Relaxed crystal structures

V3Ag (P4/nmm), relaxed in r2SCAN:
{"group": "P4/nmm", "origin": 2, "cell": {"a": 3.011, "c": 13.006}, "sites": [["V", "2c", 0.25, 0.25, 0.0598], ["V", "2c", 0.25, 0.25, 0.8285], ["V", "2c", 0.25, 0.25, 0.2815], ["Ag", "2c", 0.25, 0.25, 0.5746]]}

TiV4RuAg2 (P4/nmm), relaxed in PBEsol:
{"group": "P4/nmm", "origin": 2, "cell": {"a": 2.945, "c": 26.375}, "sites": [["V", "2c", 0.25, 0.25, 0.0281], ["V", "2c", 0.25, 0.25, 0.9149], ["V", "2c", 0.25, 0.25, 0.1402], ["V", "2c", 0.25, 0.25, 0.8032], ["Ru", "2c", 0.25, 0.25, 0.2536], ["Ti", "2c", 0.25, 0.25, 0.6856], ["Ag", "2c", 0.25, 0.25, 0.3893], ["Ag", "2c", 0.25, 0.25, 0.5368]]}

V3AgZn2 (Cmme), no spin, relaxed in r2SCAN:
{"group": "Cmme", "cell": {"a": 3.181, "b": 4.143, "c": 25.737}, "sites": [["V", "4g", 0, 0.25, 0.0386], ["Zn", "4g", 0, 0.25, 0.8778], ["V", "4g", 0, 0.25, 0.2059], ["V", "4g", 0, 0.25, 0.7169], ["Zn", "4g", 0, 0.25, 0.3651], ["Ag", "4g", 0, 0.25, 0.5474]]}

VZn (Cmme), no spin, relaxed in r2SCAN:
{"group": "Cmme", "cell": {"a": 3.193, "b": 4.024, "c": 25.247}, "sites": [["V", "4g", 0, 0.25, 0.04], ["Zn", "4g", 0, 0.25, 0.8748], ["V", "4g", 0, 0.25, 0.2103], ["V", "4g", 0, 0.25, 0.7096], ["Zn", "4g", 0, 0.25, 0.3743], ["Zn", "4g", 0, 0.25, 0.5418]]}
